Relaxed structures from a DFT study of H2S adsorbed on bare tetragonal W2N(001), of the β-Mo2N type

They can include metastable forms and reference structures, such as a clean host or a free molecule. Learned potentials proposed many of the starting structures, and made any amorphous part.

A slab (2 H, 32 N, 1 S and 64 W atoms), relaxed in r2SCAN+rVV10 with the first 48 atoms held:
99
Lattice="12.1025 0 0 0 12.1025 0 0 0 23" pbc="T T F"
W 3.026 0 5
W 9.077 0 5
W 0 3.026 5
W 6.051 3.026 5
W 3.026 6.051 5
W 9.077 6.051 5
W 0 9.077 5
W 6.051 9.077 5
N 4.538 1.513 5.143
N 10.59 1.513 5.143
N 1.513 4.538 5.143
N 7.564 4.538 5.143
N 4.538 7.564 5.143
N 10.59 7.564 5.143
N 1.513 10.59 5.143
N 7.564 10.59 5.143
W 0 0 5.286
W 6.051 0 5.286
W 3.026 3.026 5.286
W 9.077 3.026 5.286
W 0 6.051 5.286
W 6.051 6.051 5.286
W 3.026 9.077 5.286
W 9.077 9.077 5.286
W 1.513 1.513 6.96
W 7.564 1.513 6.96
W 4.538 4.538 6.96
W 10.59 4.538 6.96
W 1.513 7.564 6.96
W 7.564 7.564 6.96
W 4.538 10.59 6.96
W 10.59 10.59 6.96
N 3.026 0 7.103
N 9.077 0 7.103
N 0 3.026 7.103
N 6.051 3.026 7.103
N 3.026 6.051 7.103
N 9.077 6.051 7.103
N 0 9.077 7.103
N 6.051 9.077 7.103
W 4.538 1.513 7.246
W 10.59 1.513 7.246
W 1.513 4.538 7.246
W 7.564 4.538 7.246
W 4.538 7.564 7.246
W 10.59 7.564 7.246
W 1.513 10.59 7.246
W 7.564 10.59 7.246
W 0.036 0.028 9.081
W 6.029 0 9.149
N 7.559 1.51 9.066
W 2.99 2.989 9.086
W 9.073 3.043 9.11
N 4.505 4.498 9.07
N 10.602 4.523 9.056
W 6.037 6.038 9.141
W 12.084 6.061 9.099
N 1.511 7.56 9.067
N 7.554 7.567 9.075
W 3.02 9.108 9.15
W 9.092 9.088 9.138
N 10.619 10.62 9.069
N 4.44 10.687 9.131
W 2.857 0.175 9.172
W 9.083 -0.001 9.328
W 0.066 2.963 9.3
W 6.089 3.061 9.319
W 3.035 6.059 9.326
W 9.075 6.058 9.325
W 6.06 9.073 9.308
W 12.095 9.068 9.323
W 10.598 1.518 10.942
W 1.49 4.542 10.935
W 1.477 1.544 11.008
W 4.546 1.553 11.041
W 7.579 4.534 10.969
W 10.595 4.528 11.049
W 10.6 7.544 10.968
W 4.538 7.599 10.987
W 1.471 10.567 11.019
W 7.532 10.588 10.986
W 7.567 1.508 11.064
W 4.619 4.575 11.071
W 1.541 7.621 11.072
W 7.577 7.571 11.071
W 4.692 10.432 11.132
W 10.582 10.524 11.075
N 12.056 0.026 11.24
N 2.978 3.103 11.219
N 3.05 12.035 11.208
N 9.076 3.035 11.325
N 0 6.071 11.299
N 6.087 12.099 11.341
N 6.081 6.086 11.36
N 3.037 9.073 11.381
N 9.068 9.06 11.354
S 4.411 1.638 13.53
H 4.025 0.368 13.855
H 5.675 1.397 13.938

A slab (2 H, 32 N, 1 S and 64 W atoms), relaxed in r2SCAN+rVV10 with the first 48 atoms held:
99
Lattice="12.1025 0 0 0 12.1025 0 0 0 23" pbc="T T F"
W 3.026 0 5
W 9.077 0 5
W 0 3.026 5
W 6.051 3.026 5
W 3.026 6.051 5
W 9.077 6.051 5
W 0 9.077 5
W 6.051 9.077 5
N 4.538 1.513 5.143
N 10.59 1.513 5.143
N 1.513 4.538 5.143
N 7.564 4.538 5.143
N 4.538 7.564 5.143
N 10.59 7.564 5.143
N 1.513 10.59 5.143
N 7.564 10.59 5.143
W 0 0 5.286
W 6.051 0 5.286
W 3.026 3.026 5.286
W 9.077 3.026 5.286
W 0 6.051 5.286
W 6.051 6.051 5.286
W 3.026 9.077 5.286
W 9.077 9.077 5.286
W 1.513 1.513 6.96
W 7.564 1.513 6.96
W 4.538 4.538 6.96
W 10.59 4.538 6.96
W 1.513 7.564 6.96
W 7.564 7.564 6.96
W 4.538 10.59 6.96
W 10.59 10.59 6.96
N 3.026 0 7.103
N 9.077 0 7.103
N 0 3.026 7.103
N 6.051 3.026 7.103
N 3.026 6.051 7.103
N 9.077 6.051 7.103
N 0 9.077 7.103
N 6.051 9.077 7.103
W 4.538 1.513 7.246
W 10.59 1.513 7.246
W 1.513 4.538 7.246
W 7.564 4.538 7.246
W 4.538 7.564 7.246
W 10.59 7.564 7.246
W 1.513 10.59 7.246
W 7.564 10.59 7.246
W 0.034 0.028 9.079
N 7.559 1.509 9.067
W 2.989 2.985 9.087
W 9.073 3.042 9.11
N 4.505 4.495 9.067
N 10.6 4.524 9.056
W 6.04 6.037 9.14
W 12.085 6.059 9.099
N 1.512 7.561 9.069
N 7.555 7.567 9.075
W 9.095 9.086 9.137
N 10.619 10.62 9.069
N 4.44 10.691 9.133
W 2.852 0.176 9.171
W 3.019 9.111 9.151
W 6.031 12.098 9.151
W 0.064 2.963 9.3
W 6.089 3.064 9.319
W 3.034 6.058 9.325
W 9.076 6.059 9.325
W 6.063 9.076 9.307
W 12.093 9.066 9.323
W 9.081 12.1 9.328
W 10.594 1.519 10.944
W 1.498 4.538 10.939
W 1.467 1.544 11.009
W 4.545 1.554 11.042
W 7.58 4.533 10.969
W 10.599 4.53 11.049
W 10.602 7.543 10.968
W 4.538 7.603 10.986
W 1.472 10.57 11.018
W 7.54 10.582 10.985
W 7.551 1.516 11.065
W 4.614 4.59 11.068
W 1.541 7.62 11.073
W 7.574 7.571 11.071
W 4.693 10.427 11.131
W 10.58 10.526 11.075
N 12.053 0.025 11.236
N 2.985 3.092 11.222
N 3.046 12.048 11.209
N 9.077 3.036 11.322
N 0.004 6.069 11.298
N 6.096 12.087 11.34
N 6.081 6.088 11.359
N 3.034 9.074 11.384
N 9.071 9.056 11.355
S 4.581 1.521 13.546
H 3.496 0.768 13.885
H 3.95 2.667 13.878

A slab (2 H, 32 N, 1 S and 64 W atoms), relaxed in r2SCAN+rVV10 with the first 48 atoms held:
99
Lattice="12.1025 0 0 0 12.1025 0 0 0 23" pbc="T T F"
W 3.026 0 5
W 9.077 0 5
W 0 3.026 5
W 6.051 3.026 5
W 3.026 6.051 5
W 9.077 6.051 5
W 0 9.077 5
W 6.051 9.077 5
N 4.538 1.513 5.143
N 10.59 1.513 5.143
N 1.513 4.538 5.143
N 7.564 4.538 5.143
N 4.538 7.564 5.143
N 10.59 7.564 5.143
N 1.513 10.59 5.143
N 7.564 10.59 5.143
W 0 0 5.286
W 6.051 0 5.286
W 3.026 3.026 5.286
W 9.077 3.026 5.286
W 0 6.051 5.286
W 6.051 6.051 5.286
W 3.026 9.077 5.286
W 9.077 9.077 5.286
W 1.513 1.513 6.96
W 7.564 1.513 6.96
W 4.538 4.538 6.96
W 10.59 4.538 6.96
W 1.513 7.564 6.96
W 7.564 7.564 6.96
W 4.538 10.59 6.96
W 10.59 10.59 6.96
N 3.026 0 7.103
N 9.077 0 7.103
N 0 3.026 7.103
N 6.051 3.026 7.103
N 3.026 6.051 7.103
N 9.077 6.051 7.103
N 0 9.077 7.103
N 6.051 9.077 7.103
W 4.538 1.513 7.246
W 10.59 1.513 7.246
W 1.513 4.538 7.246
W 7.564 4.538 7.246
W 4.538 7.564 7.246
W 10.59 7.564 7.246
W 1.513 10.59 7.246
W 7.564 10.59 7.246
W 12.088 12.1 9.041
W 6.051 0.003 9.143
N 1.502 1.499 9.061
N 7.565 1.518 9.081
N 4.529 4.53 9.087
N 10.586 4.539 9.073
W 12.099 6.049 9.131
W 6.053 6.051 9.141
N 1.508 7.562 9.072
N 7.572 7.578 9.082
W 3.031 9.073 9.143
N 4.538 10.595 9.078
N 10.592 10.608 9.071
W 3.009 2.995 9.17
W 9.082 3.019 9.161
W 9.091 9.094 9.156
W 0.009 3.041 9.335
W 6.051 3.034 9.348
W 9.063 6.048 9.339
W 3.035 6.066 9.34
W -0.001 9.079 9.335
W 6.047 9.076 9.346
W 9.058 12.094 9.348
W 3.034 0.022 9.353
W 4.569 1.509 10.998
W 10.658 1.514 11.011
W 7.564 4.545 10.986
W 1.513 4.578 10.975
W 4.545 7.558 10.984
W 10.604 7.55 10.978
W 1.506 10.586 10.966
W 7.555 10.598 10.983
W 7.551 1.522 11.088
W 1.526 1.637 11.121
W 10.57 4.542 11.078
W 4.538 4.569 11.09
W 1.513 7.607 11.078
W 7.553 7.553 11.085
W 10.503 10.494 11.085
W 4.509 10.598 11.081
N 0.021 12.037 11.128
N 0.005 6.06 11.331
N 9.059 3.029 11.361
N 3.083 3.065 11.381
N 6.053 6.053 11.371
N 9.03 9.028 11.393
N 3.044 9.069 11.361
N 6.051 12.089 11.359
S 0.023 1.793 13.145
H 12.043 3.004 13.731
H 0.044 1.109 14.346

A slab (2 H, 32 N, 1 S and 64 W atoms), relaxed in r2SCAN+rVV10 with the first 48 atoms held:
99
Lattice="12.1025 0 0 0 12.1025 0 0 0 23" pbc="T T F"
W 3.026 0 5
W 9.077 0 5
W 0 3.026 5
W 6.051 3.026 5
W 3.026 6.051 5
W 9.077 6.051 5
W 0 9.077 5
W 6.051 9.077 5
N 4.538 1.513 5.143
N 10.59 1.513 5.143
N 1.513 4.538 5.143
N 7.564 4.538 5.143
N 4.538 7.564 5.143
N 10.59 7.564 5.143
N 1.513 10.59 5.143
N 7.564 10.59 5.143
W 0 0 5.286
W 6.051 0 5.286
W 3.026 3.026 5.286
W 9.077 3.026 5.286
W 0 6.051 5.286
W 6.051 6.051 5.286
W 3.026 9.077 5.286
W 9.077 9.077 5.286
W 1.513 1.513 6.96
W 7.564 1.513 6.96
W 4.538 4.538 6.96
W 10.59 4.538 6.96
W 1.513 7.564 6.96
W 7.564 7.564 6.96
W 4.538 10.59 6.96
W 10.59 10.59 6.96
N 3.026 0 7.103
N 9.077 0 7.103
N 0 3.026 7.103
N 6.051 3.026 7.103
N 3.026 6.051 7.103
N 9.077 6.051 7.103
N 0 9.077 7.103
N 6.051 9.077 7.103
W 4.538 1.513 7.246
W 10.59 1.513 7.246
W 1.513 4.538 7.246
W 7.564 4.538 7.246
W 4.538 7.564 7.246
W 10.59 7.564 7.246
W 1.513 10.59 7.246
W 7.564 10.59 7.246
N 1.508 1.518 9.079
N 7.55 1.497 9.075
W 3.029 3.032 9.143
W 9.073 3.019 9.143
N 10.595 4.533 9.079
N 4.553 4.555 9.075
W 0.007 6.055 9.144
W 6.08 6.065 9.143
N 1.528 7.577 9.075
N 7.581 7.551 9.058
W 9.064 9.05 9.138
W 3.039 9.104 9.14
N 4.523 10.603 9.058
N 10.575 10.577 9.074
W 6.023 12.088 9.142
W 12.096 12.098 9.144
W 3.018 0.009 9.349
W 9.104 0.027 9.333
W 0 3.026 9.345
W 6.051 3.025 9.342
W 2.999 6.024 9.334
W 9.085 6.043 9.349
W 0 9.077 9.342
W 6.051 9.077 9.258
W 4.549 1.524 10.988
W 10.592 1.515 10.968
W 1.512 4.536 10.968
W 7.555 4.526 10.987
W 10.6 7.575 10.987
W 1.502 10.579 10.987
W 1.531 1.494 11.081
W 7.611 1.567 11.076
W 4.493 4.484 11.076
W 10.572 4.557 11.081
W 1.455 7.516 11.076
W 4.508 7.537 11.106
W 7.429 7.682 11.081
W 4.67 10.468 11.081
W 7.595 10.616 11.105
W 10.646 10.639 11.075
N 6.031 0.079 11.308
N 6.071 5.971 11.31
N 2.948 9.101 11.302
N 9.154 9.051 11.299
N 0.007 0.038 11.393
N 2.989 3.019 11.392
N 9.114 3.032 11.392
N 12.096 6.013 11.393
S 6.052 9.078 12.586
H 4.17 7.207 12.766
H 7.934 10.946 12.765

A slab (2 H, 32 N, 1 S and 64 W atoms), relaxed in r2SCAN+rVV10 with the first 48 atoms held:
99
Lattice="12.1025 0 0 0 12.1025 0 0 0 23" pbc="T T F"
W 3.026 0 5
W 9.077 0 5
W 0 3.026 5
W 6.051 3.026 5
W 3.026 6.051 5
W 9.077 6.051 5
W 0 9.077 5
W 6.051 9.077 5
N 4.538 1.513 5.143
N 10.59 1.513 5.143
N 1.513 4.538 5.143
N 7.564 4.538 5.143
N 4.538 7.564 5.143
N 10.59 7.564 5.143
N 1.513 10.59 5.143
N 7.564 10.59 5.143
W 0 0 5.286
W 6.051 0 5.286
W 3.026 3.026 5.286
W 9.077 3.026 5.286
W 0 6.051 5.286
W 6.051 6.051 5.286
W 3.026 9.077 5.286
W 9.077 9.077 5.286
W 1.513 1.513 6.96
W 7.564 1.513 6.96
W 4.538 4.538 6.96
W 10.59 4.538 6.96
W 1.513 7.564 6.96
W 7.564 7.564 6.96
W 4.538 10.59 6.96
W 10.59 10.59 6.96
N 3.026 0 7.103
N 9.077 0 7.103
N 0 3.026 7.103
N 6.051 3.026 7.103
N 3.026 6.051 7.103
N 9.077 6.051 7.103
N 0 9.077 7.103
N 6.051 9.077 7.103
W 4.538 1.513 7.246
W 10.59 1.513 7.246
W 1.513 4.538 7.246
W 7.564 4.538 7.246
W 4.538 7.564 7.246
W 10.59 7.564 7.246
W 1.513 10.59 7.246
W 7.564 10.59 7.246
W 3.035 9.094 9.047
W 0.037 0.029 9.083
N 7.545 1.494 9.081
W 3.002 2.981 9.082
W 9.074 3.04 9.118
N 4.507 4.505 9.071
N 10.609 4.524 9.069
W 6.039 6.04 9.142
W 0.006 6.069 9.132
N 1.516 7.566 9.063
N 7.553 7.574 9.075
W 9.085 9.095 9.139
N 10.612 10.622 9.069
N 4.437 10.658 9.097
W 2.86 0.18 9.165
W 5.996 12.06 9.188
W 9.086 0.013 9.329
W 0.065 2.961 9.303
W 6.058 3.028 9.329
W 3.044 6.065 9.333
W 9.067 6.053 9.321
W 0.003 9.087 9.319
W 6.05 9.077 9.328
W 10.6 1.518 10.944
W 1.513 4.514 10.938
W 1.487 1.539 11.017
W 4.547 1.56 11.02
W 7.583 4.53 10.964
W 4.507 7.597 10.976
W 10.581 7.553 10.956
W 1.464 10.537 11.009
W 7.557 10.584 10.987
W 7.586 1.556 11.078
W 4.615 4.579 11.076
W 10.601 4.556 11.056
W 1.458 7.557 11.073
W 7.558 7.574 11.067
W 10.599 10.537 11.075
N 12.064 0.027 11.241
N 3.011 3.073 11.236
N 3.032 9.076 11.177
W 4.754 10.565 11.209
N 3.067 12.056 11.201
N 9.104 3.057 11.341
N 12.094 6.048 11.349
N 9.074 9.062 11.348
N 6.155 0.086 11.383
N 6.08 6.079 11.357
S 4.691 10.583 13.675
H 3.491 11.146 14.015
H 4.268 9.361 14.062

A slab (2 H, 32 N, 1 S and 64 W atoms), relaxed in r2SCAN+rVV10 with the first 48 atoms held:
99
Lattice="12.1025 0 0 0 12.1025 0 0 0 23" pbc="T T F"
W 3.026 0 5
W 9.077 0 5
W 0 3.026 5
W 6.051 3.026 5
W 3.026 6.051 5
W 9.077 6.051 5
W 0 9.077 5
W 6.051 9.077 5
N 4.538 1.513 5.143
N 10.59 1.513 5.143
N 1.513 4.538 5.143
N 7.564 4.538 5.143
N 4.538 7.564 5.143
N 10.59 7.564 5.143
N 1.513 10.59 5.143
N 7.564 10.59 5.143
W 0 0 5.286
W 6.051 0 5.286
W 3.026 3.026 5.286
W 9.077 3.026 5.286
W 0 6.051 5.286
W 6.051 6.051 5.286
W 3.026 9.077 5.286
W 9.077 9.077 5.286
W 1.513 1.513 6.96
W 7.564 1.513 6.96
W 4.538 4.538 6.96
W 10.59 4.538 6.96
W 1.513 7.564 6.96
W 7.564 7.564 6.96
W 4.538 10.59 6.96
W 10.59 10.59 6.96
N 3.026 0 7.103
N 9.077 0 7.103
N 0 3.026 7.103
N 6.051 3.026 7.103
N 3.026 6.051 7.103
N 9.077 6.051 7.103
N 0 9.077 7.103
N 6.051 9.077 7.103
W 4.538 1.513 7.246
W 10.59 1.513 7.246
W 1.513 4.538 7.246
W 7.564 4.538 7.246
W 4.538 7.564 7.246
W 10.59 7.564 7.246
W 1.513 10.59 7.246
W 7.564 10.59 7.246
W 0.008 0.026 9.044
N 10.608 4.512 9.046
N 7.584 1.509 9.071
W 3.028 2.993 9.096
W 9.069 3.006 9.064
W 6.024 6.022 9.063
W 12.085 6.063 9.093
N 1.558 7.522 9.066
N 7.561 7.525 9.059
W 3.047 9.048 9.118
W 9.09 9.08 9.134
N 4.591 10.552 9.052
N 10.625 10.598 9.07
W 6.079 12.095 9.11
W 6.01 3.144 9.178
W 2.903 12.095 9.201
W 0.035 2.963 9.265
W 3.075 6.006 9.276
W 9.113 6.098 9.305
W 6.099 9.081 9.311
W 12.077 9.058 9.301
W 9.039 12.067 9.34
W 1.504 1.439 10.944
W 10.593 1.545 10.913
W 1.547 4.504 10.874
W 7.641 4.588 10.944
W 4.565 7.517 10.92
W 1.489 10.615 10.939
W 4.723 4.382 10.996
W 10.658 4.594 11.025
W 10.623 7.552 10.96
W 4.298 10.603 11.02
W 7.495 10.618 10.986
W 4.455 1.503 11.063
W 7.237 1.723 11.062
W 1.495 7.568 11.051
W 7.624 7.642 11.054
W 10.524 10.532 11.068
N 9.1 3.003 11.197
N 2.934 3.059 11.225
N 6.073 6.069 11.208
N 12.051 12.09 11.204
N 0.025 6.059 11.334
N 2.97 9.007 11.345
N 6.03 12.001 11.301
N 9.089 9.064 11.384
N 3.018 0.079 11.64
N 5.589 2.679 12.09
S 7.711 4.466 13.47
H 6.488 3.885 13.661
H 7.293 5.689 13.858

A slab (2 H, 32 N, 1 S and 64 W atoms), relaxed in r2SCAN+rVV10 with the first 48 atoms held:
99
Lattice="12.1025 0 0 0 12.1025 0 0 0 23" pbc="T T F"
W 3.026 0 5
W 9.077 0 5
W 0 3.026 5
W 6.051 3.026 5
W 3.026 6.051 5
W 9.077 6.051 5
W 0 9.077 5
W 6.051 9.077 5
N 4.538 1.513 5.143
N 10.59 1.513 5.143
N 1.513 4.538 5.143
N 7.564 4.538 5.143
N 4.538 7.564 5.143
N 10.59 7.564 5.143
N 1.513 10.59 5.143
N 7.564 10.59 5.143
W 0 0 5.286
W 6.051 0 5.286
W 3.026 3.026 5.286
W 9.077 3.026 5.286
W 0 6.051 5.286
W 6.051 6.051 5.286
W 3.026 9.077 5.286
W 9.077 9.077 5.286
W 1.513 1.513 6.96
W 7.564 1.513 6.96
W 4.538 4.538 6.96
W 10.59 4.538 6.96
W 1.513 7.564 6.96
W 7.564 7.564 6.96
W 4.538 10.59 6.96
W 10.59 10.59 6.96
N 3.026 0 7.103
N 9.077 0 7.103
N 0 3.026 7.103
N 6.051 3.026 7.103
N 3.026 6.051 7.103
N 9.077 6.051 7.103
N 0 9.077 7.103
N 6.051 9.077 7.103
W 4.538 1.513 7.246
W 10.59 1.513 7.246
W 1.513 4.538 7.246
W 7.564 4.538 7.246
W 4.538 7.564 7.246
W 10.59 7.564 7.246
W 1.513 10.59 7.246
W 7.564 10.59 7.246
W 3.035 9.094 9.047
W 0.037 0.029 9.083
N 7.545 1.494 9.081
W 3.002 2.981 9.082
W 9.073 3.04 9.118
N 4.506 4.505 9.071
N 10.609 4.524 9.069
W 6.039 6.04 9.142
W 0.006 6.069 9.132
N 1.516 7.566 9.063
N 7.553 7.574 9.075
W 9.085 9.095 9.139
N 10.612 10.622 9.069
N 4.436 10.658 9.097
W 2.86 0.18 9.165
W 5.996 12.061 9.189
W 9.086 0.013 9.329
W 0.065 2.961 9.303
W 6.059 3.029 9.329
W 3.044 6.065 9.333
W 9.067 6.052 9.321
W 0.003 9.087 9.319
W 6.049 9.077 9.328
W 10.6 1.517 10.944
W 1.513 4.514 10.938
W 1.487 1.539 11.017
W 4.546 1.56 11.02
W 7.583 4.53 10.965
W 4.507 7.598 10.976
W 10.581 7.553 10.956
W 1.464 10.537 11.009
W 7.557 10.584 10.986
W 7.586 1.556 11.078
W 4.614 4.58 11.076
W 10.601 4.556 11.057
W 1.458 7.557 11.073
W 7.557 7.575 11.067
W 10.599 10.537 11.075
N 12.064 0.028 11.241
N 3.012 3.073 11.236
N 3.031 9.076 11.177
W 4.754 10.566 11.209
N 3.068 12.057 11.201
N 9.103 3.057 11.341
N 12.094 6.048 11.349
N 9.074 9.062 11.348
N 6.156 0.086 11.384
N 6.08 6.08 11.357
S 4.689 10.583 13.675
H 3.496 11.16 14.015
H 4.25 9.366 14.057

A slab (2 H, 32 N, 1 S and 64 W atoms), relaxed in r2SCAN+rVV10 with the first 48 atoms held:
99
Lattice="12.1025 0 0 0 12.1025 0 0 0 23" pbc="T T F"
W 3.026 0 5
W 9.077 0 5
W 0 3.026 5
W 6.051 3.026 5
W 3.026 6.051 5
W 9.077 6.051 5
W 0 9.077 5
W 6.051 9.077 5
N 4.538 1.513 5.143
N 10.59 1.513 5.143
N 1.513 4.538 5.143
N 7.564 4.538 5.143
N 4.538 7.564 5.143
N 10.59 7.564 5.143
N 1.513 10.59 5.143
N 7.564 10.59 5.143
W 0 0 5.286
W 6.051 0 5.286
W 3.026 3.026 5.286
W 9.077 3.026 5.286
W 0 6.051 5.286
W 6.051 6.051 5.286
W 3.026 9.077 5.286
W 9.077 9.077 5.286
W 1.513 1.513 6.96
W 7.564 1.513 6.96
W 4.538 4.538 6.96
W 10.59 4.538 6.96
W 1.513 7.564 6.96
W 7.564 7.564 6.96
W 4.538 10.59 6.96
W 10.59 10.59 6.96
N 3.026 0 7.103
N 9.077 0 7.103
N 0 3.026 7.103
N 6.051 3.026 7.103
N 3.026 6.051 7.103
N 9.077 6.051 7.103
N 0 9.077 7.103
N 6.051 9.077 7.103
W 4.538 1.513 7.246
W 10.59 1.513 7.246
W 1.513 4.538 7.246
W 7.564 4.538 7.246
W 4.538 7.564 7.246
W 10.59 7.564 7.246
W 1.513 10.59 7.246
W 7.564 10.59 7.246
W 6.062 12.101 9.032
W 0.043 0.024 9.077
N 7.569 1.516 9.053
W 3.001 2.997 9.083
W 9.08 3.019 9.123
N 4.494 4.522 9.055
N 10.628 4.513 9.068
W 6.039 6.042 9.11
W 12.099 6.048 9.107
N 7.546 7.546 9.079
N 1.544 7.6 9.079
N 10.6 10.614 9.076
N 4.497 10.717 9.115
W 2.856 0.15 9.173
W 3.058 9.108 9.177
W 9.081 9.061 9.156
W 9.099 0.018 9.329
W 0.072 2.956 9.305
W 6.067 3.058 9.31
W 2.993 6.041 9.33
W 9.082 6.072 9.312
W 6.025 9.098 9.259
W 12.086 9.066 9.323
W 10.624 1.517 10.932
W 1.51 4.513 10.93
W 1.522 1.517 11.013
W 4.593 1.561 10.98
W 7.591 4.556 10.953
W 10.596 7.525 10.967
W 1.453 10.595 11.016
N 6.057 0.083 11.145
W 7.584 1.631 11.051
W 4.557 4.507 11.055
W 10.56 4.56 11.052
W 4.555 7.466 11.093
W 1.413 7.559 11.074
W 7.527 7.799 11.077
W 4.452 10.279 11.134
W 10.602 10.54 11.074
W 7.521 10.679 11.066
N 3.119 12.028 11.235
N 12.071 0.039 11.265
N 2.994 3.062 11.275
N 6.152 6.001 11.25
N 9.128 3.042 11.362
N 12.083 6.001 11.352
N 2.869 8.959 11.416
N 9.168 9.078 11.365
S 6.004 9.133 12.575
H 4.32 7.013 12.746
H 7.798 11.1 12.722

A slab (2 H, 32 N, 1 S and 64 W atoms), relaxed in r2SCAN+rVV10 with the first 48 atoms held:
99
Lattice="12.1025 0 0 0 12.1025 0 0 0 23" pbc="T T F"
W 3.026 0 5
W 9.077 0 5
W 0 3.026 5
W 6.051 3.026 5
W 3.026 6.051 5
W 9.077 6.051 5
W 0 9.077 5
W 6.051 9.077 5
N 4.538 1.513 5.143
N 10.59 1.513 5.143
N 1.513 4.538 5.143
N 7.564 4.538 5.143
N 4.538 7.564 5.143
N 10.59 7.564 5.143
N 1.513 10.59 5.143
N 7.564 10.59 5.143
W 0 0 5.286
W 6.051 0 5.286
W 3.026 3.026 5.286
W 9.077 3.026 5.286
W 0 6.051 5.286
W 6.051 6.051 5.286
W 3.026 9.077 5.286
W 9.077 9.077 5.286
W 1.513 1.513 6.96
W 7.564 1.513 6.96
W 4.538 4.538 6.96
W 10.59 4.538 6.96
W 1.513 7.564 6.96
W 7.564 7.564 6.96
W 4.538 10.59 6.96
W 10.59 10.59 6.96
N 3.026 0 7.103
N 9.077 0 7.103
N 0 3.026 7.103
N 6.051 3.026 7.103
N 3.026 6.051 7.103
N 9.077 6.051 7.103
N 0 9.077 7.103
N 6.051 9.077 7.103
W 4.538 1.513 7.246
W 10.59 1.513 7.246
W 1.513 4.538 7.246
W 7.564 4.538 7.246
W 4.538 7.564 7.246
W 10.59 7.564 7.246
W 1.513 10.59 7.246
W 7.564 10.59 7.246
W 6.013 12.083 9.036
W 0.034 0.021 9.084
W 2.794 0.128 9.143
N 7.555 1.483 9.079
W 3.005 2.984 9.087
N 4.489 4.52 9.079
N 10.587 4.517 9.073
W 6.029 6.037 9.15
W 12.08 6.067 9.117
N 1.523 7.582 9.081
N 7.545 7.57 9.074
W 9.101 9.073 9.123
N 10.621 10.613 9.063
N 4.478 10.675 9.055
W 9.047 3.02 9.154
W 3.067 9.155 9.207
W 9.091 0.007 9.33
W 0.071 2.952 9.313
W 6.065 3.04 9.256
W 3.021 6.048 9.33
W 9.096 6.08 9.32
W 0.006 9.068 9.333
W 6.026 9.079 9.342
W 10.606 1.515 10.945
W 1.498 4.52 10.934
W 1.492 1.529 11.008
W 4.611 1.541 11.027
W 7.563 4.56 10.958
W 10.593 7.548 10.967
W 4.534 7.559 10.987
W 1.508 10.592 11.021
W 7.551 10.638 11.005
W 7.538 1.728 11.099
W 4.72 4.458 11.1
W 10.632 4.565 11.057
W 1.504 7.543 11.075
W 7.589 7.604 11.063
W 10.58 10.537 11.063
N 6.079 12.087 11.148
N 2.976 3.082 11.229
N 3.145 12.07 11.154
N 12.067 0.018 11.258
N 6.085 6.115 11.349
N 9.107 9.049 11.331
W 4.537 10.357 11.272
N 9.147 3.091 11.36
N 0.005 6.061 11.365
N 2.935 8.982 11.441
S 5.872 2.803 12.68
H 7.581 10.706 12.73
H 4.607 10.316 12.994

A slab (32 N and 64 W atoms), relaxed in r2SCAN+rVV10 with the first 48 atoms held:
96
Lattice="12.1025 0 0 0 12.1025 0 0 0 23" pbc="T T F"
W 3.026 0 5
W 9.077 0 5
W 0 3.026 5
W 6.051 3.026 5
W 3.026 6.051 5
W 9.077 6.051 5
W 0 9.077 5
W 6.051 9.077 5
N 4.538 1.513 5.143
N 10.59 1.513 5.143
N 1.513 4.538 5.143
N 7.564 4.538 5.143
N 4.538 7.564 5.143
N 10.59 7.564 5.143
N 1.513 10.59 5.143
N 7.564 10.59 5.143
W 0 0 5.286
W 6.051 0 5.286
W 3.026 3.026 5.286
W 9.077 3.026 5.286
W 0 6.051 5.286
W 6.051 6.051 5.286
W 3.026 9.077 5.286
W 9.077 9.077 5.286
W 1.513 1.513 6.96
W 7.564 1.513 6.96
W 4.538 4.538 6.96
W 10.59 4.538 6.96
W 1.513 7.564 6.96
W 7.564 7.564 6.96
W 4.538 10.59 6.96
W 10.59 10.59 6.96
N 3.026 0 7.103
N 9.077 0 7.103
N 0 3.026 7.103
N 6.051 3.026 7.103
N 3.026 6.051 7.103
N 9.077 6.051 7.103
N 0 9.077 7.103
N 6.051 9.077 7.103
W 4.538 1.513 7.246
W 10.59 1.513 7.246
W 1.513 4.538 7.246
W 7.564 4.538 7.246
W 4.538 7.564 7.246
W 10.59 7.564 7.246
W 1.513 10.59 7.246
W 7.564 10.59 7.246
W 0.017 0.037 9.05
N 7.582 1.493 9.068
W 3.033 2.997 9.097
W 9.071 2.997 9.11
N 10.613 4.511 9.055
W 6.014 6.03 9.05
W 12.085 6.064 9.087
N 1.561 7.532 9.066
N 7.559 7.529 9.065
W 3.054 9.056 9.126
W 9.091 9.074 9.136
N 4.588 10.556 9.053
N 10.628 10.602 9.071
W 6.071 12.088 9.07
W 2.909 0.002 9.208
W 6.017 3.132 9.177
W 0.036 2.969 9.271
W 3.072 6.008 9.271
W 9.094 6.078 9.308
W 6.103 9.084 9.318
W 12.076 9.054 9.303
W 9.05 12.06 9.34
W 1.538 1.445 10.95
W 10.583 1.525 10.922
W 1.548 4.502 10.877
W 7.586 4.593 10.895
W 4.561 7.515 10.921
W 1.475 10.617 10.938
W 4.713 4.402 10.987
W 10.604 4.556 11.036
W 10.626 7.534 10.963
W 1.485 7.556 11.05
W 4.281 10.575 11.027
W 7.495 10.623 10.981
W 4.525 1.523 11.051
W 7.359 1.783 11.06
W 7.628 7.633 11.062
W 10.533 10.516 11.069
N 12.053 0.003 11.205
N 2.96 3.067 11.228
N 6.081 6.065 11.216
N 6.066 12.033 11.237
N 9.075 3.058 11.304
N 0.006 6.029 11.32
N 2.953 8.991 11.35
N 9.095 9.057 11.381
N 3.056 0.094 11.611
N 5.702 2.723 12.034
